Relaxed surfaces of Mo5B3 (I4/mcm)

Miller indices refer to the conventional cell with roughly a = 5.9 Å, c = 10.9 Å. A slab's termination, or an adsorbate's site, needn't be the most stable one. Unless it was free, the lattice is the bulk crystal's, which may come from another functional.

A (001) slab (24 B and 40 Mo atoms), relaxed in r2SCAN:
64
Lattice="8.3184 0 0 0 8.3184 0 0 0 25.4426" pbc="T T F"
B 0 0 7.744
B 4.159 0 7.744
Mo 2.08 0.582 8.422
Mo 6.239 7.736 8.422
Mo 4.74 2.006 8.496
Mo 7.738 2.006 8.496
Mo 2.08 3.538 8.534
Mo 6.239 4.78 8.534
Mo 0.58 6.312 8.496
Mo 3.579 6.312 8.496
B 6.239 1.14 9.947
B 2.08 7.179 9.947
B 1.138 2.085 9.956
B 3.021 2.085 9.956
B 6.239 3.028 9.953
Mo 0 4.159 9.968
Mo 4.159 4.159 9.968
B 2.08 5.29 9.953
B 5.297 6.233 9.956
B 7.18 6.233 9.956
Mo 0 0 10.066
Mo 4.159 0 10.066
Mo 2.08 0.674 11.584
Mo 4.846 2.111 11.598
Mo 7.632 2.111 11.598
Mo 2.08 3.47 11.596
Mo 6.239 4.849 11.596
Mo 0.687 6.207 11.598
Mo 3.472 6.207 11.598
Mo 6.239 7.644 11.584
B 0 0 12.696
B 4.159 0 12.696
B 0 4.159 12.747
B 4.159 4.159 12.747
Mo 6.239 0.69 13.846
Mo 0.687 2.048 13.844
Mo 3.472 2.048 13.844
Mo 4.846 6.271 13.844
Mo 7.632 6.271 13.844
Mo 2.08 7.629 13.846
Mo 6.239 3.485 13.859
Mo 2.08 4.834 13.859
Mo 0 4.159 15.377
Mo 4.159 4.159 15.377
Mo 0 0 15.474
Mo 4.159 0 15.474
B 2.08 1.131 15.489
B 5.297 2.074 15.486
B 7.18 2.074 15.486
B 2.08 3.019 15.495
B 6.239 5.299 15.495
B 1.138 6.244 15.486
B 3.021 6.244 15.486
B 6.239 7.187 15.489
Mo 6.239 0.621 16.909
Mo 0.58 2.153 16.947
Mo 3.579 2.153 16.947
Mo 4.74 6.165 16.947
Mo 7.738 6.165 16.947
Mo 2.08 7.698 16.909
Mo 6.239 3.577 17.021
Mo 2.08 4.741 17.021
B 0 4.159 17.699
B 4.159 4.159 17.699

A (001) slab (12 B and 20 Mo atoms), relaxed in r2SCAN with the first 16 atoms held:
32
Lattice="5.882 0 0 0 5.882 0 0 0 24.3055" pbc="T T F"
Mo 0 0 10.006
B 2.253 0.688 10.006
B 5.194 2.253 10.006
Mo 2.941 2.941 10.006
B 0.688 3.629 10.006
B 3.629 5.194 10.006
Mo 3.932 0.991 11.584
Mo 0.991 1.95 11.584
Mo 4.891 3.932 11.584
Mo 1.95 4.891 11.584
B 0 0 12.721
B 2.941 2.941 12.721
Mo 1.95 0.991 13.858
Mo 4.891 1.95 13.858
Mo 0.991 3.932 13.858
Mo 3.932 4.891 13.858
B 0 0 7.739
B 2.941 2.941 7.739
Mo 3.994 1.053 8.435
Mo 1.053 1.888 8.435
Mo 4.829 3.994 8.435
Mo 1.888 4.829 8.435
Mo 0 0 15.5
B 3.613 0.672 15.473
B 0.672 2.269 15.473
Mo 2.941 2.941 15.5
B 5.21 3.613 15.473
B 2.269 5.21 15.473
Mo 1.914 1.027 16.911
Mo 4.855 1.914 16.911
Mo 1.027 3.968 16.911
Mo 3.968 4.855 16.911

A (112) slab (24 B and 40 Mo atoms), relaxed in r2SCAN with the first 22 atoms held:
64
Lattice="6.8409 0 0 0 8.3184 0 0 0 27.1687" pbc="T T F"
Mo 0 0 11.47
Mo 0 4.159 11.47
Mo 1.666 2.08 11.892
Mo 4.323 0.678 12.162
Mo 4.323 3.481 12.162
B 6.168 2.08 12.348
Mo 0.841 6.239 12.968
B 2.156 0 13.121
B 2.156 4.159 13.121
B 5.577 5.265 13.121
B 5.577 7.212 13.121
Mo 3.471 6.239 13.274
B 4.985 2.08 13.894
Mo 6.83 0.678 14.081
Mo 6.83 3.481 14.081
Mo 2.647 2.08 14.351
Mo 4.312 0 14.772
Mo 4.312 4.159 14.772
Mo 5.978 6.239 15.194
Mo 1.795 4.837 15.464
Mo 1.795 7.64 15.464
B 3.64 6.239 15.651
B 3.174 2.08 7.335
Mo 5.057 0.793 7.69
Mo 5.057 3.366 7.69
Mo 0.791 2.08 7.815
Mo 2.56 0.022 8.15
Mo 2.56 4.137 8.15
Mo 4.21 6.239 8.647
B 1.872 6.239 8.71
Mo 0.038 4.862 8.917
Mo 0.038 7.616 8.917
Mo 3.353 2.08 9.696
B 4.702 0.007 9.833
B 1.27 1.093 9.788
B 1.27 3.066 9.788
B 4.702 4.152 9.833
Mo 6.005 2.08 10.012
B 0.666 6.239 10.615
Mo 2.524 4.843 10.731
Mo 2.524 7.634 10.731
Mo 5.167 6.239 11.046
Mo 5.153 2.08 16.283
B 6.489 0.02 16.439
B 6.489 4.14 16.439
B 3.039 1.113 16.465
B 3.039 3.046 16.465
Mo 0.931 2.08 16.575
B 2.446 6.239 17.168
Mo 4.321 4.848 17.291
Mo 4.321 7.63 17.291
Mo 0.137 6.239 17.573
Mo 1.841 0.045 18.266
Mo 1.841 4.114 18.266
Mo 3.584 2.08 18.522
Mo 6.127 0.632 18.763
Mo 6.127 3.527 18.763
B 1.064 2.08 18.889
B 3.958 4.284 19.431
Mo 2.619 6.239 19.396
B 3.958 8.194 19.431
Mo 5.276 6.239 19.595
B 0.503 5.361 19.679
B 0.503 7.117 19.679

A (213) slab (30 B and 50 Mo atoms), relaxed in r2SCAN with the first 27 atoms held:
80
Lattice="6.8409 0 0 2.5287 12.9071 0 0 0 24.6888" pbc="T T F"
Mo 6.841 12.062 10.482
Mo 2.647 1.273 10.607
Mo 3.471 5.57 10.63
Mo 6.83 2.697 10.705
B 5.577 6.55 10.731
B 6.168 9.827 10.799
B 2.156 7.619 11.014
Mo 4.323 11.23 10.977
Mo 4.312 3.176 11.546
Mo 6.83 8.029 12.116
B 8.997 11.64 12.078
B 4.985 9.432 12.294
Mo 1.795 3.655 12.388
B 5.577 12.709 12.361
Mo 5.153 0.782 12.463
Mo 5.978 5.079 12.486
Mo 4.312 7.197 12.61
Mo 2.647 9.315 12.735
Mo 0.942 0.704 12.758
Mo 6.83 10.739 12.833
B 3.048 1.684 12.86
B 3.64 4.962 12.927
B 6.468 2.754 13.142
Mo 1.795 6.364 13.105
Mo 4.312 11.217 13.675
Mo 4.301 3.163 14.244
B 6.468 6.774 14.207
Mo 2.72 12.853 7.417
Mo 2.524 4.917 8.125
B 7.514 6.213 8.098
B 4.671 8.503 8.135
B 8.118 9.566 8.145
Mo 4.327 0.386 8.273
Mo 6.872 4.026 8.342
B 8.056 11.342 8.287
Mo 1.661 1.861 8.381
Mo 3.336 10.429 8.377
B 6.14 1.789 8.463
Mo 5.082 6.168 8.529
Mo 2.509 7.638 8.579
Mo 6.005 10.415 8.62
B 4.652 12.43 8.788
Mo 4.338 3.202 8.89
Mo 6.785 8.056 9.233
Mo 2.529 12.879 9.941
B 2.155 3.612 9.977
B 4.999 1.388 10.15
B 5.592 4.672 10.196
Mo 4.303 8.501 10.347
Mo 7.678 5.656 10.361
Mo 8.5 9.941 10.386
B 2.451 4.579 14.406
B 3.043 7.837 14.519
Mo 8.639 11.669 14.53
Mo 3.483 0.198 14.63
Mo 5.17 8.816 14.584
Mo 1.754 2.322 14.736
Mo 6.953 4.445 14.834
Mo 4.318 5.89 14.879
Mo 7.789 8.75 14.866
B 3.046 9.714 15.038
B 1.073 0.1 15.078
B 6.483 10.797 15.26
Mo 6.077 1.534 15.485
Mo 1.822 6.346 15.992
B 3.885 1.986 16.33
Mo 4.297 11.195 16.321
Mo 2.609 3.993 16.573
Mo 6.108 6.735 16.648
B 2.499 12.591 16.609
Mo 3.55 8.216 16.707
B 7.382 3.03 16.762
Mo 5.265 3.987 16.801
Mo 6.971 12.519 16.822
Mo 1.831 1.081 16.916
Mo 8.601 10.378 16.895
B 7.342 4.782 17.076
B 3.929 5.879 17.094
B 7.945 8.181 17.134
Mo 6.095 9.453 17.086

A (102) slab (36 B and 60 Mo atoms), relaxed in r2SCAN:
96
Lattice="5.882 0 0 0 16.0121 0 0 0 25.5306" pbc="T T F"
B 2.165 4.15 7.342
B 3.717 12.156 7.342
Mo 1.827 1.828 7.478
Mo 4.055 9.834 7.478
Mo 5.823 3.77 7.78
Mo 1.076 6.155 7.769
Mo 0.059 11.776 7.78
Mo 4.806 14.161 7.769
B 3.56 3.204 7.873
B 2.322 11.21 7.873
Mo 4.79 1.231 8.021
B 2.923 7.775 7.953
Mo 1.092 9.237 8.021
B 2.959 15.781 7.953
Mo 3.807 5.482 8.301
Mo 2.075 13.488 8.301
Mo 4.884 7.702 9.244
Mo 0.998 15.708 9.244
B 0.622 2.027 9.302
B 5.26 10.033 9.302
Mo 1.89 4.019 9.619
Mo 3.992 12.025 9.619
B 5.843 5.513 9.748
B 0.039 13.519 9.748
Mo 2.926 1.526 9.761
Mo 2.956 9.532 9.761
Mo 1.912 7.02 9.966
Mo 3.97 15.026 9.966
B 5.193 1.022 10.226
Mo 4.855 3.332 10.237
B 0.689 9.028 10.226
Mo 1.027 11.339 10.237
Mo 3.916 5.567 11.268
B 3.639 7.878 11.289
Mo 1.966 13.573 11.268
B 2.243 15.884 11.289
Mo 0.969 1.866 11.599
Mo 4.913 9.872 11.599
B 2.92 3.358 11.755
Mo 5.87 7.357 11.768
B 2.962 11.364 11.755
Mo 0.012 15.363 11.768
Mo 0.976 4.845 11.935
Mo 4.906 12.851 11.935
Mo 3.931 1.169 12.261
B 2.236 6.866 12.25
Mo 1.951 9.175 12.261
B 3.646 14.872 12.25
Mo 4.892 3.403 13.27
B 5.177 5.712 13.281
Mo 0.99 11.409 13.27
B 0.705 13.718 13.281
Mo 3.917 7.732 13.596
Mo 1.965 15.738 13.596
B 0.021 1.214 13.776
Mo 2.929 5.221 13.762
B 5.861 9.22 13.776
Mo 2.953 13.227 13.762
Mo 1.972 2.705 13.931
Mo 3.91 10.711 13.931
B 0.698 4.699 14.241
B 5.184 12.705 14.241
Mo 0.975 7.011 14.263
Mo 4.907 15.017 14.263
Mo 3.968 1.239 15.294
B 3.63 3.549 15.305
Mo 1.914 9.245 15.294
B 2.252 11.555 15.305
Mo 4.853 5.558 15.565
Mo 1.029 13.564 15.565
Mo 0.015 3.046 15.769
B 2.902 7.065 15.783
Mo 5.867 11.052 15.769
B 2.98 15.071 15.783
Mo 1.051 0.552 15.911
Mo 4.831 8.558 15.911
B 2.319 2.545 16.229
B 3.563 10.551 16.229
Mo 1.943 4.876 16.287
Mo 3.939 12.882 16.287
Mo 0.866 7.095 17.23
Mo 5.016 15.101 17.23
Mo 4.033 3.341 17.51
Mo 1.849 11.347 17.51
B 5.864 4.803 17.578
B 0.018 12.809 17.578
B 5.263 1.367 17.657
B 0.619 9.373 17.657
Mo 3 0.802 17.751
Mo 4.017 6.422 17.761
Mo 2.882 8.808 17.751
Mo 1.865 14.428 17.761
Mo 1.114 2.743 18.053
Mo 4.768 10.749 18.053
B 0.776 0.422 18.189
B 5.106 8.428 18.189

A (114) slab (30 B and 50 Mo atoms), relaxed in r2SCAN with the first 26 atoms held:
80
Lattice="8.3184 0 0 4.1592 9.9345 0 0 0 25.7635" pbc="T T F"
Mo 8.996 9.056 10.886
Mo 11.8 9.056 10.886
Mo 2.08 2.674 11.282
B 6.239 5.526 11.305
Mo 6.239 7.883 11.652
B 3.053 4.711 11.838
B 9.424 4.711 11.838
Mo 6.239 1.539 12.024
B 6.239 3.895 12.37
Mo 10.398 6.747 12.393
Mo 0.678 0.365 12.79
Mo 3.481 0.365 12.79
Mo 4.159 2.969 12.975
Mo 8.318 2.969 12.975
B 4.159 7.937 12.975
B 8.318 7.937 12.975
Mo 4.837 5.574 13.159
Mo 7.64 5.574 13.159
B 2.08 2.043 13.579
Mo 10.398 9.126 13.556
Mo 2.08 4.4 13.926
B 5.265 1.228 14.112
B 7.212 1.228 14.112
Mo 6.239 7.991 14.298
B 2.08 0.413 14.644
Mo 6.239 3.265 14.667
B 5.347 1.84 7.468
B 7.13 1.84 7.468
Mo 6.239 8.598 7.643
B 2.08 0.954 7.9
Mo 6.239 3.698 8.125
Mo 4.189 0.056 8.303
Mo 8.288 0.056 8.303
Mo 3.608 7.305 8.365
Mo 8.869 7.305 8.365
Mo 3.54 2.611 8.61
Mo 8.937 2.611 8.61
B 4.215 5.038 8.661
B 8.262 5.038 8.661
B 10.398 8.919 8.967
Mo 6.239 6.162 9.079
Mo 6.239 1.33 9.472
Mo 2.08 4.923 9.642
B 5.251 8.223 9.565
B 7.226 8.223 9.565
B 10.398 7.367 10.023
Mo 2.08 0.291 10.119
Mo 4.834 3.82 10.551
Mo 7.644 3.82 10.551
B 4.136 1.48 10.685
B 8.341 1.48 10.685
Mo 4.138 6.437 10.698
Mo 8.34 6.437 10.698
Mo 3.477 6.795 15.088
Mo 9.001 6.795 15.088
B 4.171 4.45 15.266
B 8.306 4.45 15.266
Mo 4.133 9.422 15.256
Mo 8.344 9.422 15.256
Mo 3.481 2.117 15.382
Mo 8.997 2.117 15.382
Mo 6.239 5.643 15.812
B 10.398 8.48 15.913
Mo 6.239 1.008 16.33
B 5.27 7.68 16.388
B 7.207 7.68 16.388
Mo 2.08 4.498 16.558
Mo 6.239 9.821 16.899
B 10.398 6.857 17.144
Mo 4.866 3.289 17.247
Mo 7.611 3.289 17.247
B 4.106 0.945 17.322
B 8.372 0.945 17.322
Mo 4.164 5.866 17.515
Mo 8.314 5.866 17.515
Mo 3.587 8.567 17.567
Mo 8.891 8.567 17.567
Mo 2.08 2.277 17.785
B 6.239 4.955 18.067
Mo 6.239 7.241 18.297

A (103) slab (24 B and 40 Mo atoms), relaxed in r2SCAN with the first 23 atoms held:
64
Lattice="5.882 0 0 -2.941 10.3607 0 0 0 27.0215" pbc="T T F"
Mo 3.932 5.678 11.52
B 0.688 2.604 11.559
Mo 0.991 9.375 11.915
Mo 0.991 4.861 12.023
B 0 7.118 11.969
B 3.629 1.272 12.379
Mo -1.95 8.558 12.418
Mo 0 0.685 12.74
B 2.253 0.099 13.101
Mo 4.891 3.173 13.062
B 2.941 4.614 13.511
Mo 1.95 6.87 13.457
Mo 1.95 2.357 13.565
B 2.253 9.128 13.921
Mo -0.991 6.054 13.96
Mo 0 8.542 14.282
Mo 3.932 0.669 14.604
B -2.253 7.955 14.643
Mo 0.991 4.366 14.999
B 0 2.109 15.053
Mo -1.95 10.213 15.106
Mo 3.932 3.549 15.501
B 0.688 6.623 15.462
Mo -1.104 6.479 7.487
B -0.004 4.545 7.735
B -0.756 8.776 7.776
Mo 1.864 5.802 7.91
B 0.634 7.745 8.076
Mo 2.893 8.295 8.148
Mo 1.092 0.274 8.566
Mo 4.034 3.936 8.882
Mo 0.87 9.878 8.979
B 2.935 1.829 9.097
Mo 1.058 3.243 9.284
B 3.594 6.253 9.297
Mo 0.004 5.769 9.711
B 2.299 5.096 9.962
Mo -1.038 8.206 9.998
Mo 4.888 1.492 10.365
B 2.91 9.633 10.401
Mo 1.953 7.393 10.472
B -0.657 3.75 10.79
Mo 1.916 0.7 10.895
Mo 2.944 3.18 11.194
Mo 2.944 6.046 15.84
Mo 1.918 8.546 16.112
B -0.657 5.467 16.231
Mo 1.925 1.85 16.555
B -0.037 9.977 16.616
Mo -0.993 7.738 16.673
Mo 4.855 1.051 17.013
B 2.277 4.126 17.054
Mo 0.002 3.518 17.417
Mo 1.072 6.024 17.645
B 3.581 2.978 17.734
B 2.938 7.421 17.929
Mo -2.073 9.711 18.026
Mo 3.956 5.277 18.09
Mo 1.08 8.949 18.43
Mo 2.902 0.945 18.862
B 0.64 1.474 18.876
Mo 1.869 3.387 19.119
B 5.112 0.453 19.222
Mo 4.779 2.657 19.559

A (105) slab (30 B and 50 Mo atoms), relaxed in r2SCAN with the first 33 atoms held:
80
Lattice="5.882 0 0 -2.941 15.6759 0 0 0 26.0255" pbc="T T F"
B 2.941 7.463 10.975
B 0.688 14.568 11.246
Mo 3.932 3.381 11.27
Mo 1.95 9.686 11.366
Mo 2.941 13.922 11.484
Mo 0.991 2.481 11.603
Mo -0.991 8.787 11.698
B -0.688 13.276 11.723
B 0 4.705 11.994
Mo 4.891 0.622 12.289
B 2.253 11.809 12.265
Mo 0.991 6.928 12.385
Mo 0 11.163 12.503
Mo -0.991 15.398 12.622
Mo 3.932 6.028 12.717
B 3.629 10.517 12.742
B 2.941 1.946 13.013
B 0.688 9.05 13.284
Mo 0.991 13.539 13.308
Mo 1.95 4.169 13.404
Mo 2.941 8.404 13.522
Mo -1.95 12.64 13.641
Mo 4.891 3.269 13.736
B -0.688 7.758 13.761
B 2.941 14.863 14.032
B 2.253 6.291 14.303
Mo 1.95 10.78 14.327
Mo 0.991 1.41 14.423
Mo 0 5.645 14.541
Mo -0.991 9.881 14.66
Mo 3.932 0.511 14.755
B 3.629 5 14.78
B 0 12.104 15.051
Mo 4.809 5.074 7.481
Mo 1.887 4.271 7.755
B -0.735 7.162 8.228
B 2.94 0.225 8.36
Mo 3.969 2.204 8.417
B 0.667 6.09 8.394
Mo 2.925 6.613 8.482
Mo 1.075 1.434 8.699
B 3.596 4.398 9.195
B 2.939 13.12 9.345
Mo 0.006 3.801 9.417
Mo 4.053 8.823 9.357
Mo 1.864 15.115 9.351
B 2.277 3.129 9.635
Mo 0.898 8.007 9.629
Mo -1.065 14.352 9.662
B 5.221 1.62 10.18
B -0.002 10.248 10.166
Mo -1.006 6.141 10.286
Mo 1.054 12.37 10.368
Mo 2.941 1.032 10.522
B 0.655 0.36 10.629
Mo 1.94 5.264 10.575
Mo -1.892 11.573 10.632
B 0.666 3.535 15.393
Mo 1.051 8.016 15.392
Mo -1.004 14.294 15.452
Mo 2.933 2.891 15.629
Mo 4 7.215 15.664
Mo 1.925 13.417 15.739
B 5.209 2.268 15.842
B 2.944 9.319 15.86
Mo 1.876 5.282 16.285
B 2.267 0.747 16.378
Mo -2.039 11.557 16.396
Mo 0 0.087 16.611
Mo 4.867 4.454 16.613
B -0.008 6.465 16.68
Mo 1.099 10.734 16.659
B 0.65 15.139 16.824
Mo 1.026 2.405 17.299
Mo 3.993 1.561 17.591
Mo -0.022 12.949 17.552
B -2.281 13.468 17.628
B 2.198 12.398 17.79
Mo -1.065 15.279 18.275
Mo 1.871 14.487 18.558

A (213) slab (60 B and 100 Mo atoms), relaxed in r2SCAN:
160
Lattice="13.1525 0 0 -2.6305 13.4265 0 0 0 25.2209" pbc="T T F"
Mo 10.499 13.214 7.412
B 6.233 0.537 8.082
B 7.94 3.76 8.133
Mo 4.006 5.198 8.136
B 4.916 7.253 8.08
B 6.63 10.482 8.14
Mo 2.696 11.9 8.112
B 9.637 0.586 8.154
B 8.372 7.313 8.153
Mo 3.958 0.746 8.32
B 11.367 0.988 8.285
Mo -0.104 2.535 8.283
Mo 2.63 7.475 8.304
Mo -1.426 9.351 8.304
B 1.623 1.026 8.417
Mo 9.542 5.424 8.432
Mo 0.822 5.459 8.396
Mo -0.483 12.148 8.368
Mo 8.252 12.162 8.392
Mo 5.72 2.93 8.511
B 10.074 7.689 8.47
Mo 4.411 9.648 8.505
Mo 10.059 2.819 8.641
Mo 6.687 5.732 8.569
B 0.304 7.771 8.602
Mo 8.751 9.544 8.648
Mo 5.353 12.435 8.58
B 10.46 11.254 8.791
Mo 2.646 3.074 8.868
B 11.766 4.47 8.894
Mo 1.353 9.797 8.886
Mo 7.892 1.6 9.225
Mo 6.585 8.326 9.203
Mo 11.792 6.694 9.728
Mo 10.502 13.42 9.943
B 2.611 5.292 9.955
B 1.341 12.004 9.963
B 1.005 2.084 10.141
B -0.308 8.769 10.132
B 4.346 2.143 10.164
B 3.036 8.853 10.167
Mo 5.71 0.267 10.347
Mo 4.387 6.978 10.347
Mo 10.083 0.282 10.4
Mo 7.86 4.139 10.353
Mo 8.764 6.99 10.4
Mo 6.555 10.847 10.356
Mo 11.843 2.305 10.489
Mo 10.538 8.993 10.509
Mo 2.652 0.525 10.647
Mo 0.431 4.412 10.592
Mo 4.825 4.408 10.631
Mo -0.881 11.094 10.613
Mo 3.528 11.113 10.634
B 6.187 2.508 10.691
Mo 1.353 7.258 10.675
B 4.887 9.218 10.686
B 9.507 2.549 10.817
B 8.197 9.257 10.818
Mo 10.538 4.644 11.004
B 6.57 6.076 11.017
Mo 9.239 11.356 11.001
B 5.272 12.8 11.01
Mo 2.626 3.1 11.515
Mo 1.315 9.821 11.514
Mo 6.555 8.264 12.05
B 11.843 0.123 12.106
Mo 7.864 1.56 12.055
B 10.542 6.845 12.058
B 8.913 3.623 12.31
B 7.607 10.334 12.312
Mo 0.448 1.806 12.438
B 12.221 3.684 12.365
Mo 2.618 5.664 12.367
Mo 3.487 8.546 12.448
B 10.918 10.393 12.375
Mo 1.308 12.378 12.36
Mo 4.797 1.831 12.452
Mo -0.857 8.512 12.459
Mo 6.567 3.866 12.61
Mo 5.27 10.578 12.611
B 0.919 4.051 12.846
Mo -0.458 5.931 12.762
Mo 8.351 5.897 12.773
Mo -1.763 12.638 12.782
Mo 7.041 12.613 12.769
Mo 10.529 2.066 12.861
B 4.23 4.11 12.909
Mo 9.219 8.78 12.854
B -0.384 10.759 12.856
B 2.924 10.821 12.91
B 2.625 0.894 13.115
Mo 5.282 6.179 13.171
B 1.296 7.598 13.162
Mo 3.973 12.884 13.166
Mo 10.522 4.623 13.706
Mo 9.211 11.344 13.706
B 6.565 1.643 14.211
Mo 2.599 3.088 14.22
B 5.267 8.367 14.204
Mo 1.299 9.8 14.217
B 3.641 5.187 14.402
B 2.33 11.894 14.404
B 6.95 5.225 14.534
Mo 10.484 7.186 14.546
B 5.65 11.936 14.53
Mo 11.816 0.492 14.574
Mo 8.309 3.331 14.587
Mo -0.434 3.35 14.608
Mo -1.747 10.031 14.629
Mo 7.012 10.036 14.59
Mo 1.3 5.451 14.712
Mo -0.006 12.139 14.732
Mo 4.385 0.735 14.821
Mo 3.073 7.453 14.821
Mo 8.758 0.75 14.873
Mo 5.282 3.597 14.865
Mo 7.45 7.465 14.874
Mo 3.977 10.305 14.868
B 8.801 5.59 15.054
B -1.007 5.674 15.089
B 7.491 12.301 15.056
B -2.32 12.359 15.08
Mo 1.335 1.023 15.278
B 10.496 2.439 15.258
B 9.226 9.152 15.266
Mo 0.045 7.749 15.493
Mo 5.252 6.117 16.018
Mo 3.945 12.843 15.996
Mo 10.484 4.646 16.335
B 0.071 9.974 16.327
B 1.377 3.189 16.43
Mo 9.191 11.37 16.353
Mo 6.485 2.008 16.641
Mo 3.087 4.899 16.573
B 11.533 6.672 16.619
Mo 1.778 11.625 16.58
Mo 7.426 4.796 16.715
Mo 5.15 8.712 16.651
Mo 6.117 11.514 16.71
Mo 3.586 2.281 16.829
B 1.763 6.755 16.751
Mo 2.295 9.02 16.789
Mo 11.015 8.985 16.824
B 10.214 13.417 16.803
B 3.1 0.029 16.936
Mo 10.51 0.271 16.901
Mo 12.32 2.296 16.853
Mo 0.111 5.093 16.917
Mo 9.207 6.968 16.917
Mo -1.211 11.909 16.938
B 4.831 0.432 17.067
B 8.235 0.481 17.138
Mo 9.142 2.544 17.109
B 5.207 3.962 17.08
B 3.465 7.131 17.068
B 6.922 7.191 17.141
Mo 7.831 9.246 17.085
B 3.897 10.684 17.088
Mo 1.338 1.23 17.809

A (103) slab (48 B and 80 Mo atoms), relaxed in r2SCAN:
128
Lattice="5.882 0 0 0 20.7214 0 0 0 27.0215" pbc="T T F"
Mo 4.767 6.412 7.518
B 5.849 4.44 7.688
Mo 5.035 1.935 7.802
B 5.109 8.718 7.793
Mo 4.841 16.288 7.882
B 2.251 19.284 7.899
Mo 1.867 5.739 7.951
B 0.624 7.692 8.107
Mo 0.01 18.624 8.099
Mo 2.882 8.252 8.166
B 3.571 18.1 8.306
Mo 1.067 0.335 8.569
Mo 4.015 10.601 8.58
Mo 3.982 3.95 8.936
Mo 1.02 14.318 8.945
Mo 3.903 20.263 8.923
B 2.984 1.785 9.05
Mo 0.858 9.843 8.976
B 5.859 12.12 9.074
B 0.684 16.611 9.192
Mo 1.04 3.153 9.25
Mo 4.001 13.521 9.336
B 3.577 6.266 9.352
Mo 2.936 16.068 9.469
Mo 5.881 5.724 9.713
B 5.226 15.486 9.917
B 2.262 5.101 10.039
Mo 4.841 8.172 10.014
Mo 1.923 18.469 9.956
Mo 1.946 11.837 10.316
Mo 4.944 1.503 10.426
B 2.903 9.61 10.409
Mo 4.889 17.778 10.421
B 0.006 19.983 10.395
Mo 1.929 7.383 10.507
B 2.282 14.131 10.752
Mo 1.961 0.72 10.913
B 5.247 3.764 10.855
Mo 4.853 11.033 10.913
Mo 0.005 13.537 11.146
Mo 2.963 3.176 11.246
B 3.622 12.972 11.499
Mo 1.004 16.05 11.481
B 0.72 2.621 11.567
Mo 3.919 5.676 11.578
Mo 0.981 9.371 11.92
Mo 3.935 15.249 11.912
B 2.95 17.495 11.949
Mo 3.965 19.756 11.905
B 5.866 7.111 11.993
Mo 1.017 4.855 12.061
B 3.65 1.284 12.431
Mo 3.918 8.531 12.434
B 0.704 11.637 12.352
Mo 1.005 18.922 12.384
Mo 2.931 11.041 12.733
Mo 0.019 0.706 12.798
Mo 1.973 13.544 13.008
B 2.274 0.101 13.12
Mo 4.919 3.183 13.091
B 5.18 10.459 13.113
B 0.009 14.98 13.439
Mo 4.913 17.227 13.391
Mo 1.957 6.855 13.484
Mo 4.898 12.732 13.537
Mo 1.972 2.361 13.63
B 2.95 4.608 13.582
B 2.239 9.129 13.908
Mo 1.978 16.405 13.931
B 5.214 19.487 13.902
Mo 4.914 6.044 14.014
Mo 2.96 18.881 14.223
Mo 5.872 8.547 14.288
Mo 3.946 0.666 14.638
Mo 0.977 11.057 14.588
B 0.709 18.304 14.591
B 3.645 7.951 14.67
B 2.925 12.477 15.029
Mo 3.958 14.733 14.96
B 0.009 2.092 15.072
Mo 0.994 4.338 15.109
Mo 3.922 10.217 15.102
Mo 1.024 20.553 15.117
Mo 0.978 13.912 15.444
Mo 3.945 3.537 15.541
B 0.681 6.615 15.523
B 3.661 16.967 15.454
Mo 0.022 16.412 15.776
Mo 2.946 6.05 15.875
Mo 1.912 8.555 16.109
Mo 4.902 18.867 16.108
B 2.307 15.824 16.166
B 5.223 5.456 16.27
Mo 4.87 12.205 16.515
Mo 1.948 1.81 16.6
B 5.844 9.978 16.612
Mo 2.003 18.085 16.595
B 2.947 20.326 16.627
Mo 4.887 7.751 16.706
Mo 1.9 11.416 17.008
B 5.203 14.486 16.983
Mo 4.864 1.119 17.065
B 2.285 4.102 17.105
Mo 2.94 13.864 17.309
Mo 5.877 3.52 17.553
Mo 1.06 6.067 17.686
B 0.636 13.322 17.67
B 3.625 2.977 17.829
Mo 3.981 16.435 17.771
B 2.918 7.467 17.947
Mo 3.799 9.745 18.046
B 0.043 17.803 17.972
Mo 3.961 5.27 18.077
Mo 1.041 15.638 18.085
Mo 0.962 20.046 18.099
Mo 1.074 8.987 18.442
Mo 4.008 19.252 18.452
B 0.63 1.487 18.715
Mo 2.951 0.964 18.923
Mo 5.823 11.336 18.856
B 3.565 11.896 18.914
B 5.192 0.303 19.123
Mo 1.9 3.3 19.139
Mo 4.808 13.849 19.07
B 2.168 10.87 19.228
Mo 2.094 17.653 19.22
B 2.908 15.148 19.333
Mo 1.826 13.176 19.504
